Relaxed point defects in WS2 (R3m)

Each is one defect in a periodic cell, named by the atoms that it adds and removes. Nearby atoms may have rearranged, and its site needn't be the most stable one. Unless it was free, the lattice is the bulk crystal's, which may come from another functional.

Li in place of one W atom (LiS32W15, charge +1), relaxed in r2SCAN+rVV10:
48
Lattice="6.3435 -3.6624 -6.2379 0 7.3249 -6.2379 6.3435 3.6624 6.2379" pbc="T T T"
S 6.347 -1.73 -7.797
S 4.752 0.956 -7.79
S 7.941 0.955 -7.79
S 3.196 3.648 -7.789
S 9.496 3.647 -7.792
S 6.345 3.665 -7.8
S 1.663 6.377 -7.785
S 4.793 6.397 -7.803
S 7.895 6.396 -7.807
S 11.025 6.376 -7.797
Li 6.355 -3.645 -6.215
W 4.793 -0.861 -6.232
W 7.903 -0.86 -6.229
W 6.347 1.852 -6.228
W 1.651 4.586 -6.224
W 4.779 4.576 -6.227
W 7.915 4.575 -6.23
W 11.043 4.587 -6.229
W 3.223 7.262 -6.226
W 9.472 7.262 -6.238
S 6.347 -1.745 -4.676
S 4.751 0.952 -4.666
S 7.944 0.954 -4.666
S 3.2 3.644 -4.661
S 9.495 3.646 -4.665
S 6.348 3.667 -4.656
S 1.678 6.368 -4.652
S 7.901 6.398 -4.653
S 11.019 6.368 -4.662
S 4.799 6.397 -4.649
S 6.345 1.835 -1.552
S 4.769 4.575 -1.554
S 7.924 4.576 -1.553
S 3.145 1.815 -1.528
S 9.547 1.819 -1.535
S 6.348 7.362 -1.53
W 6.347 0.005 0.01
W 4.752 2.74 0.01
W 7.943 2.74 0.009
W 3.188 5.492 0.009
W 6.347 5.507 0.01
W 9.506 5.492 0.011
S 9.549 1.814 1.544
S 3.147 1.818 1.551
S 6.348 1.836 1.571
S 4.77 4.575 1.575
S 7.924 4.573 1.575
S 6.346 7.36 1.552

Li in place of one W atom (LiS64W31, charge -3), loosely relaxed in r2SCAN+rVV10:
96
Lattice="-12.6871 0 0 -6.3435 -10.9873 0 -6.3435 -3.6624 12.4758" pbc="T T T"
Li -19.021 -10.982 0.029
W -12.689 -10.99 0.015
W -14.29 -8.243 0.017
W -11.091 -8.241 0.016
W -7.911 -8.18 0.016
W -4.779 -8.179 0.017
W -12.688 -5.475 0.017
W -9.502 -5.478 0.016
W -6.344 -5.464 0.015
W -3.183 -5.481 0.015
W -11.052 -2.754 0.019
W -4.779 -2.751 0.015
W -1.634 -2.752 0.016
W -7.911 -2.75 0.016
W -9.482 -0.039 0.019
W -3.204 -0.036 0.015
S -15.889 -9.168 1.561
S -9.489 -9.168 1.557
S -12.688 -9.149 1.569
S -6.345 -9.054 1.563
S -14.274 -6.405 1.569
S -11.1 -6.404 1.569
S -7.932 -6.371 1.581
S -4.753 -6.371 1.581
S -9.491 -3.673 1.582
S -6.343 -3.656 1.588
S -3.193 -3.672 1.577
S -12.689 -3.629 1.562
S -11.023 -0.958 1.57
S -1.657 -0.952 1.563
S -7.901 -0.921 1.582
S -4.783 -0.919 1.576
S -19.03 -10.987 4.678
S -15.858 -10.989 4.683
S -12.686 -10.988 4.687
S -9.515 -10.99 4.682
S -17.445 -8.239 4.683
S -14.274 -8.241 4.686
S -11.099 -8.241 4.686
S -7.928 -8.239 4.683
S -15.859 -5.493 4.686
S -12.687 -5.491 4.686
S -9.515 -5.494 4.686
S -6.343 -5.493 4.688
S -14.274 -2.746 4.682
S -11.099 -2.747 4.684
S -7.929 -2.747 4.689
S -4.758 -2.747 4.688
W -22.203 -12.818 6.247
W -19.032 -12.819 6.243
W -15.859 -12.818 6.248
W -17.445 -10.071 6.243
W -14.274 -10.072 6.248
W -11.101 -10.072 6.248
W -7.931 -10.071 6.243
W -19.031 -7.324 6.247
W -15.86 -7.323 6.248
W -12.687 -7.325 6.246
W -9.515 -7.323 6.248
W -14.275 -4.577 6.248
W -11.101 -4.577 6.248
W -12.688 -12.816 6.251
W -17.444 -4.578 6.251
W -7.932 -4.578 6.252
S -19.031 -10.987 7.805
S -15.859 -10.987 7.811
S -12.687 -10.987 7.814
S -9.515 -10.987 7.81
S -17.445 -8.241 7.81
S -14.273 -8.24 7.809
S -11.101 -8.24 7.81
S -7.929 -8.241 7.81
S -15.859 -5.493 7.815
S -12.687 -5.493 7.81
S -9.516 -5.493 7.815
S -6.344 -5.493 7.816
S -14.273 -2.746 7.81
S -11.102 -2.746 7.811
S -7.929 -2.747 7.816
S -4.759 -2.747 7.815
S -22.232 -12.832 10.95
S -19.032 -12.811 10.939
S -15.833 -12.83 10.949
S -12.689 -12.72 10.949
S -20.616 -10.068 10.94
S -17.444 -10.066 10.94
S -14.275 -10.034 10.926
S -11.097 -10.035 10.927
S -19.03 -7.292 10.948
S -15.835 -7.332 10.928
S -12.687 -7.318 10.92
S -9.536 -7.334 10.931
S -14.248 -4.583 10.929
S -11.126 -4.582 10.931
S -8 -4.615 10.945
S -17.375 -4.616 10.953

Li in place of one W atom (LiS64W31, charge -1), loosely relaxed in r2SCAN+rVV10:
96
Lattice="-12.6871 0 0 -6.3435 -10.9873 0 -6.3435 -3.6624 12.4758" pbc="T T T"
W -12.689 -10.973 0.013
Li -6.353 -10.944 0.018
W -14.282 -8.255 0.013
W -11.092 -8.253 0.013
W -4.77 -8.153 0.014
W -7.885 -8.143 0.014
W -12.685 -5.49 0.012
W -9.523 -5.476 0.013
W -6.346 -5.455 0.013
W -3.176 -5.476 0.012
W -14.265 -2.772 0.013
W -11.103 -2.757 0.011
W -7.917 -2.743 0.013
W -4.781 -2.74 0.013
W -9.509 -0.072 0.011
W -3.192 -0.102 0.012
S -15.9 -9.166 1.549
S -9.46 -9.175 1.536
S -12.684 -9.153 1.579
S -6.345 -9.002 1.59
S -14.277 -6.416 1.564
S -11.1 -6.421 1.57
S -4.752 -6.353 1.58
S -7.939 -6.344 1.58
S -12.685 -3.665 1.576
S -9.513 -3.659 1.571
S -6.346 -3.651 1.587
S -3.176 -3.658 1.567
S -11.061 -0.929 1.557
S -7.907 -0.922 1.577
S -4.794 -0.927 1.584
S -1.648 -0.936 1.569
S -19.031 -10.986 4.686
S -15.859 -10.988 4.688
S -12.687 -10.987 4.69
S -9.515 -10.988 4.688
S -17.444 -8.239 4.69
S -14.274 -8.241 4.69
S -11.099 -8.241 4.69
S -7.929 -8.238 4.69
S -15.859 -5.493 4.689
S -12.687 -5.492 4.69
S -9.515 -5.493 4.69
S -6.343 -5.493 4.691
S -14.273 -2.746 4.689
S -11.1 -2.746 4.69
S -7.929 -2.747 4.691
S -4.757 -2.747 4.691
W -22.204 -12.818 6.25
W -19.031 -12.817 6.248
W -15.859 -12.818 6.25
W -20.618 -10.071 6.248
W -17.445 -10.071 6.247
W -14.274 -10.071 6.249
W -11.102 -10.071 6.249
W -12.688 -7.324 6.248
W -14.275 -4.577 6.25
W -11.102 -4.577 6.25
W -12.688 -12.817 6.251
W -19.031 -7.324 6.25
W -15.86 -7.323 6.251
W -9.516 -7.323 6.251
W -17.445 -4.577 6.252
W -7.931 -4.578 6.252
S -19.031 -10.987 7.808
S -15.859 -10.987 7.811
S -12.687 -10.986 7.81
S -9.516 -10.987 7.811
S -17.445 -8.241 7.81
S -14.273 -8.24 7.809
S -11.102 -8.24 7.81
S -7.93 -8.241 7.811
S -15.859 -5.492 7.813
S -12.687 -5.493 7.809
S -9.516 -5.492 7.813
S -6.344 -5.493 7.814
S -14.273 -2.746 7.811
S -11.101 -2.746 7.811
S -7.928 -2.747 7.813
S -4.759 -2.746 7.813
S -19.027 -12.816 10.923
S -12.688 -12.674 10.923
S -20.62 -10.08 10.938
S -17.442 -10.084 10.932
S -14.281 -10.009 10.924
S -11.097 -10.017 10.924
S -19.029 -7.329 10.924
S -15.855 -7.322 10.93
S -12.689 -7.313 10.915
S -9.52 -7.32 10.935
S -17.401 -4.593 10.94
S -14.25 -4.585 10.925
S -11.137 -4.589 10.918
S -7.992 -4.597 10.933
S -22.243 -12.827 10.952
S -15.803 -12.836 10.967

Li in place of one W atom (LiS64W31, charge -2, atomic moments summing to 0.8 μB), relaxed in r2SCAN+rVV10:
96
Lattice="-12.6871 0 0 -6.3435 -10.9873 0 -6.3435 -3.6624 12.4758" pbc="T T T"
W -12.687 -10.979 0.013
Li -6.344 -10.963 0.023
W -14.289 -8.251 0.014
W -11.092 -8.249 0.013
W -7.905 -8.16 0.012
W -4.788 -8.153 0.013
W -12.688 -5.485 0.014
W -9.514 -5.478 0.013
W -6.342 -5.455 0.013
W -3.175 -5.478 0.013
W -11.084 -2.761 0.016
W -1.597 -2.757 0.016
W -7.91 -2.743 0.014
W -4.777 -2.741 0.014
W -9.488 -0.069 0.014
W -3.194 -0.065 0.013
S -15.903 -9.173 1.547
S -9.477 -9.171 1.547
S -12.689 -9.15 1.573
S -6.344 -9.024 1.573
S -14.277 -6.415 1.567
S -11.1 -6.415 1.569
S -7.934 -6.355 1.578
S -4.752 -6.353 1.581
S -12.686 -3.654 1.572
S -9.501 -3.665 1.572
S -6.342 -3.651 1.587
S -3.18 -3.662 1.568
S -11.032 -0.947 1.566
S -7.897 -0.923 1.581
S -4.784 -0.92 1.579
S -1.646 -0.94 1.566
S -19.03 -10.987 4.682
S -15.858 -10.989 4.686
S -12.686 -10.987 4.689
S -9.515 -10.989 4.685
S -17.445 -8.238 4.686
S -14.274 -8.241 4.688
S -11.099 -8.241 4.688
S -7.929 -8.238 4.687
S -15.859 -5.493 4.688
S -12.686 -5.492 4.688
S -9.514 -5.493 4.689
S -6.343 -5.493 4.69
S -14.274 -2.746 4.686
S -11.099 -2.746 4.687
S -7.929 -2.747 4.69
S -4.757 -2.747 4.69
W -22.204 -12.818 6.249
W -19.031 -12.818 6.246
W -15.859 -12.818 6.249
W -17.445 -10.071 6.245
W -14.274 -10.072 6.249
W -11.101 -10.072 6.249
W -7.931 -10.071 6.245
W -19.031 -7.324 6.249
W -15.86 -7.323 6.249
W -12.688 -7.324 6.247
W -9.516 -7.323 6.25
W -14.274 -4.577 6.249
W -11.101 -4.577 6.249
W -12.688 -12.817 6.251
W -17.445 -4.578 6.252
W -7.931 -4.578 6.252
S -19.031 -10.987 7.806
S -15.859 -10.987 7.81
S -12.687 -10.986 7.812
S -9.515 -10.987 7.811
S -17.445 -8.241 7.81
S -14.273 -8.24 7.809
S -11.101 -8.24 7.809
S -7.93 -8.241 7.81
S -15.859 -5.492 7.813
S -12.687 -5.494 7.81
S -9.515 -5.492 7.814
S -6.343 -5.493 7.815
S -14.273 -2.746 7.811
S -11.101 -2.746 7.811
S -7.928 -2.747 7.814
S -4.758 -2.747 7.814
S -19.032 -12.812 10.93
S -12.687 -12.691 10.932
S -20.618 -10.077 10.937
S -17.445 -10.077 10.935
S -14.278 -10.018 10.924
S -11.095 -10.016 10.921
S -19.029 -7.316 10.936
S -15.846 -7.325 10.933
S -12.685 -7.312 10.916
S -9.522 -7.322 10.937
S -17.381 -4.606 10.946
S -14.243 -4.585 10.924
S -11.127 -4.582 10.925
S -7.986 -4.6 10.943
S -22.245 -12.836 10.956
S -15.821 -12.833 10.955

Li in place of one W atom (LiS64W31, atomic moments summing to 0.8 μB), relaxed in r2SCAN+rVV10:
96
Lattice="-12.6871 0 0 -6.3435 -10.9873 0 -6.3435 -3.6624 12.4758" pbc="T T T"
W -12.686 -10.972 0.011
Li -6.344 -10.943 0.018
W -14.285 -8.247 0.012
W -11.095 -8.246 0.01
W -7.894 -8.16 0.007
W -4.791 -8.149 0.01
W -12.69 -5.485 0.012
W -9.521 -5.484 0.012
W -6.342 -5.456 0.011
W -3.172 -5.483 0.011
W -11.071 -2.751 0.014
W -1.619 -2.753 0.013
W -7.915 -2.745 0.013
W -4.771 -2.744 0.012
W -9.493 -0.072 0.014
W -3.19 -0.074 0.008
S -15.903 -9.167 1.543
S -9.472 -9.167 1.539
S -12.688 -9.149 1.575
S -6.341 -9.031 1.58
S -14.276 -6.411 1.569
S -11.104 -6.414 1.571
S -7.934 -6.357 1.574
S -4.753 -6.354 1.582
S -9.5 -3.668 1.575
S -3.185 -3.665 1.576
S -12.686 -3.646 1.562
S -6.342 -3.649 1.586
S -11.034 -0.942 1.579
S -7.896 -0.922 1.58
S -4.784 -0.92 1.578
S -1.647 -0.94 1.577
S -19.03 -10.986 4.689
S -15.858 -10.988 4.691
S -12.686 -10.987 4.691
S -9.515 -10.988 4.691
S -17.444 -8.239 4.692
S -14.274 -8.241 4.692
S -11.099 -8.241 4.692
S -7.929 -8.239 4.692
S -15.858 -5.493 4.691
S -12.686 -5.492 4.692
S -9.515 -5.493 4.692
S -6.343 -5.494 4.693
S -14.273 -2.746 4.692
S -11.1 -2.746 4.692
S -7.929 -2.747 4.693
S -4.757 -2.747 4.692
W -19.031 -12.818 6.25
W -20.617 -10.071 6.25
W -17.445 -10.071 6.249
W -12.688 -7.324 6.249
W -22.204 -12.818 6.251
W -15.859 -12.818 6.251
W -12.688 -12.817 6.252
W -14.274 -10.071 6.25
W -11.101 -10.071 6.251
W -19.031 -7.324 6.251
W -15.86 -7.323 6.251
W -9.516 -7.323 6.252
W -17.445 -4.578 6.252
W -14.274 -4.577 6.251
W -11.101 -4.577 6.252
W -7.93 -4.578 6.253
S -19.031 -10.987 7.809
S -15.859 -10.987 7.811
S -12.687 -10.987 7.81
S -9.515 -10.987 7.812
S -17.445 -8.24 7.811
S -14.273 -8.24 7.81
S -11.101 -8.24 7.81
S -7.929 -8.24 7.812
S -15.859 -5.493 7.812
S -12.687 -5.494 7.81
S -9.515 -5.492 7.812
S -6.343 -5.493 7.814
S -14.273 -2.746 7.812
S -11.101 -2.746 7.812
S -7.928 -2.747 7.812
S -4.758 -2.747 7.812
S -19.032 -12.811 10.924
S -12.684 -12.692 10.914
S -20.618 -10.074 10.931
S -17.448 -10.074 10.929
S -14.278 -10.016 10.924
S -11.097 -10.016 10.917
S -19.028 -7.307 10.94
S -15.845 -7.327 10.929
S -12.686 -7.31 10.915
S -9.528 -7.327 10.924
S -17.384 -4.601 10.932
S -14.244 -4.585 10.923
S -11.13 -4.584 10.919
S -7.986 -4.6 10.925
S -22.246 -12.831 10.957
S -15.817 -12.828 10.954

Li in place of one W atom (LiS32W15, charge +1), relaxed in HSE06:
48
Lattice="6.3435 -3.6624 -6.2379 0 7.3249 -6.2379 6.3435 3.6624 6.2379" pbc="T T T"
S 6.347 -1.718 -7.776
S 4.752 0.962 -7.774
S 7.941 0.961 -7.774
S 3.202 3.646 -7.774
S 9.491 3.645 -7.776
S 6.345 3.665 -7.783
S 1.674 6.37 -7.766
S 4.798 6.394 -7.788
S 7.891 6.393 -7.79
S 11.015 6.37 -7.775
Li 6.353 -3.643 -6.216
W 4.789 -0.85 -6.232
W 7.906 -0.85 -6.229
W 6.347 1.852 -6.228
W 1.659 4.578 -6.224
W 4.78 4.575 -6.227
W 7.914 4.575 -6.229
W 11.035 4.578 -6.228
W 3.231 7.26 -6.227
W 9.463 7.26 -6.237
S 6.347 -1.732 -4.696
S 4.752 0.957 -4.682
S 7.943 0.959 -4.682
S 3.205 3.643 -4.677
S 9.49 3.644 -4.68
S 6.348 3.666 -4.674
S 1.688 6.363 -4.675
S 4.802 6.394 -4.665
S 7.896 6.395 -4.669
S 11.009 6.362 -4.682
S 3.145 1.816 -1.51
S 6.346 1.835 -1.535
S 9.547 1.818 -1.516
S 4.77 4.574 -1.536
S 7.923 4.575 -1.535
S 6.348 7.362 -1.51
W 6.347 0.006 0.01
W 4.755 2.741 0.01
W 7.94 2.74 0.009
W 3.189 5.492 0.009
W 6.347 5.504 0.011
W 9.505 5.492 0.011
S 3.146 1.817 1.531
S 9.55 1.814 1.526
S 6.346 7.362 1.533
S 6.348 1.836 1.556
S 4.77 4.573 1.558
S 7.923 4.572 1.558

Li in place of one W atom (LiS32W15, atomic moments summing to 0.9 μB), relaxed in HSE06:
48
Lattice="6.3435 -3.6624 -6.2379 0 7.3249 -6.2379 6.3435 3.6624 6.2379" pbc="T T T"
S 6.352 -1.696 -7.788
S 4.758 0.973 -7.789
S 7.946 0.971 -7.789
S 9.508 3.65 -7.787
S 3.195 3.651 -7.785
S 6.35 3.668 -7.799
S 1.663 6.37 -7.777
S 4.797 6.392 -7.792
S 7.904 6.391 -7.796
S 11.04 6.37 -7.783
Li 6.348 -3.627 -6.237
W 4.801 -0.831 -6.244
W 7.906 -0.832 -6.242
W 3.171 1.833 -6.239
W 6.353 1.861 -6.241
W 1.622 4.553 -6.238
W 4.785 4.571 -6.24
W 7.92 4.571 -6.242
W 3.209 7.233 -6.237
W 9.495 7.231 -6.245
S 6.353 -1.703 -4.703
S 4.759 0.969 -4.691
S 7.947 0.97 -4.691
S 3.198 3.649 -4.691
S 6.354 3.668 -4.684
S 9.507 3.65 -4.694
S 1.667 6.367 -4.695
S 4.801 6.391 -4.683
S 7.907 6.39 -4.686
S 11.037 6.367 -4.7
S 3.137 1.809 -1.512
S 6.352 1.826 -1.548
S 9.568 1.811 -1.516
S 4.769 4.56 -1.544
S 7.936 4.561 -1.543
S 6.353 7.322 -1.536
W 6.353 0.003 -0.001
W 4.761 2.727 0
W 7.946 2.727 -0.001
W 3.191 5.496 -0.003
W 6.353 5.482 0
W 4.74 8.215 -0.004
S 3.136 1.811 1.512
S 6.354 1.826 1.548
S 9.571 1.808 1.507
S 4.769 4.56 1.544
S 7.936 4.559 1.545
S 6.351 7.323 1.533

Li in place of one W atom (LiS32W15, charge -1), relaxed in HSE06:
48
Lattice="6.3435 -3.6624 -6.2379 0 7.3249 -6.2379 6.3435 3.6624 6.2379" pbc="T T T"
S 6.342 -1.681 -7.785
S 4.753 0.981 -7.791
S 7.939 0.975 -7.791
S 3.176 3.657 -7.786
S 6.342 3.668 -7.802
S 9.511 3.654 -7.784
S 1.64 6.376 -7.776
S 4.785 6.395 -7.79
S 7.893 6.389 -7.795
S 11.032 6.372 -7.779
Li 6.336 -3.629 -6.24
W 4.8 -0.816 -6.239
W 7.907 -0.827 -6.241
W 6.345 1.865 -6.242
W 4.774 4.569 -6.245
W 7.909 4.569 -6.244
W 3.18 7.226 -6.241
W 9.494 7.207 -6.241
S 6.342 -1.674 -4.69
S 4.751 0.984 -4.689
S 7.941 0.976 -4.691
S 3.175 3.659 -4.701
S 6.342 3.67 -4.686
S 9.513 3.657 -4.703
S 1.632 6.377 -4.717
S 4.785 6.392 -4.693
S 7.893 6.385 -4.687
S 11.036 6.37 -4.71
S 6.349 1.825 -1.551
S 6.343 7.297 -1.555
S 3.126 1.814 -1.513
S 9.573 1.805 -1.505
S 4.76 4.553 -1.544
S 7.934 4.552 -1.544
W 6.346 0.007 -0.002
W 4.759 2.721 -0.001
W 7.937 2.722 0
W 3.182 5.5 -0.004
W 6.348 5.472 -0.003
W 9.509 5.503 -0.004
W 4.775 8.199 -0.009
W 7.918 8.209 -0.008
S 3.126 1.814 1.509
S 9.574 1.804 1.503
S 4.761 4.555 1.541
S 7.934 4.555 1.542
S 6.344 7.3 1.54
S 6.348 1.825 1.552

Li in place of one W atom (LiS32W15, charge -2, atomic moments summing to 0.9 μB), relaxed in HSE06:
48
Lattice="6.3435 -3.6624 -6.2379 0 7.3249 -6.2379 6.3435 3.6624 6.2379" pbc="T T T"
S 6.356 -1.692 -7.771
S 4.766 0.975 -7.792
S 7.945 0.976 -7.791
S 3.196 3.655 -7.781
S 6.355 3.672 -7.797
S 9.515 3.656 -7.781
S 1.668 6.367 -7.762
S 4.801 6.397 -7.786
S 7.91 6.398 -7.786
S 11.045 6.369 -7.765
Li 6.352 -3.646 -6.228
W 4.796 -0.827 -6.237
W 7.912 -0.826 -6.237
W 3.185 1.84 -6.236
W 6.356 1.865 -6.239
W 1.611 4.547 -6.234
W 4.789 4.572 -6.239
W 7.923 4.572 -6.239
W 3.215 7.243 -6.233
W 9.498 7.247 -6.236
S 6.355 -1.69 -4.701
S 4.767 0.975 -4.682
S 7.944 0.977 -4.681
S 3.2 3.654 -4.691
S 6.356 3.672 -4.683
S 9.512 3.656 -4.692
S 1.671 6.364 -4.703
S 4.804 6.394 -4.685
S 7.911 6.395 -4.686
S 11.043 6.367 -4.705
S 3.139 1.809 -1.508
S 6.354 1.832 -1.539
S 9.567 1.811 -1.511
S 4.768 4.565 -1.535
S 7.942 4.566 -1.536
S 6.356 7.319 -1.535
W 6.356 0.004 0.003
W 4.76 2.731 0.006
W 7.95 2.732 0.005
W 3.183 5.503 0.002
W 6.355 5.483 0.005
W 4.758 8.211 0.002
S 3.138 1.81 1.517
S 9.57 1.81 1.516
S 4.767 4.565 1.547
S 7.944 4.565 1.547
S 6.355 7.32 1.541
S 6.355 1.832 1.551
